Relaxed crystal structures

Ba4Mn3NbO12 (R-3m), relaxed in r2SCAN:
{"group": "R-3m", "cell": {"a": 5.706, "c": 27.718}, "sites": [["Ba", "6c", 0, 0, 0.1303], ["Ba", "6c", 0, 0, 0.2856], ["Nb", "3a", 0, 0, 0], ["Mn", "3b", 0, 0, 0.5], ["Mn", "6c", 0, 0, 0.4126], ["O", "18h", 0.1489, 0.8511, 0.456], ["O", "18h", 0.1662, 0.8338, 0.626]]}

BaCrO3 (R-3m), relaxed in r2SCAN:
{"group": "R-3m", "cell": {"a": 5.657, "c": 27.574}, "sites": [["Ba", "6c", 0, 0, 0.1274], ["Ba", "6c", 0, 0, 0.2871], ["Cr", "3a", 0, 0, 0], ["Cr", "3b", 0, 0, 0.5], ["Cr", "6c", 0, 0, 0.4081], ["O", "18h", 0.1483, 0.8517, 0.4568], ["O", "18h", 0.163, 0.837, 0.6261]]}

BaCoO3 (R-3m), relaxed in r2SCAN:
{"group": "R-3m", "cell": {"a": 5.609, "c": 27.399}, "sites": [["Ba", "6c", 0, 0, 0.1262], ["Ba", "6c", 0, 0, 0.289], ["Co", "3a", 0, 0, 0], ["Co", "3b", 0, 0, 0.5], ["Co", "6c", 0, 0, 0.4101], ["O", "18h", 0.1458, 0.8542, 0.4562], ["O", "18h", 0.1632, 0.8368, 0.626]]}

Ba4Mn2TiSiO12 (R-3m), relaxed in r2SCAN:
{"group": "R-3m", "cell": {"a": 5.658, "c": 27.382}, "sites": [["Ba", "6c", 0, 0, 0.1285], ["Ba", "6c", 0, 0, 0.2857], ["Ti", "3a", 0, 0, 0], ["Si", "3b", 0, 0, 0.5], ["Mn", "6c", 0, 0, 0.4102], ["O", "18h", 0.1423, 0.8577, 0.4589], ["O", "18h", 0.1659, 0.8341, 0.6259]]}

Ba4Ti3SiO12 (R-3m), relaxed in r2SCAN:
{"group": "R-3m", "cell": {"a": 5.726, "c": 27.688}, "sites": [["Ba", "6c", 0, 0, 0.1316], ["Ba", "6c", 0, 0, 0.2815], ["Ti", "3a", 0, 0, 0], ["Si", "3b", 0, 0, 0.5], ["Ti", "6c", 0, 0, 0.408], ["O", "18h", 0.1434, 0.8566, 0.4598], ["O", "18h", 0.1682, 0.8318, 0.6264]]}

Ba4Mn3SiO12 (R-3m), relaxed in r2SCAN:
{"group": "R-3m", "cell": {"a": 5.625, "c": 27.177}, "sites": [["Ba", "6c", 0, 0, 0.1268], ["Ba", "6c", 0, 0, 0.287], ["Mn", "3a", 0, 0, 0], ["Si", "3b", 0, 0, 0.5], ["Mn", "6c", 0, 0, 0.4096], ["O", "18h", 0.1423, 0.8577, 0.4585], ["O", "18h", 0.1693, 0.8307, 0.6264]]}

BaMnO3 (R-3m), relaxed in r2SCAN:
{"group": "R-3m", "cell": {"a": 5.628, "c": 27.535}, "sites": [["Ba", "6c", 0, 0, 0.1254], ["Ba", "6c", 0, 0, 0.2888], ["Mn", "3a", 0, 0, 0], ["Mn", "3b", 0, 0, 0.5], ["Mn", "6c", 0, 0, 0.4095], ["O", "18h", 0.147, 0.853, 0.4556], ["O", "18h", 0.1693, 0.8307, 0.6268]]}
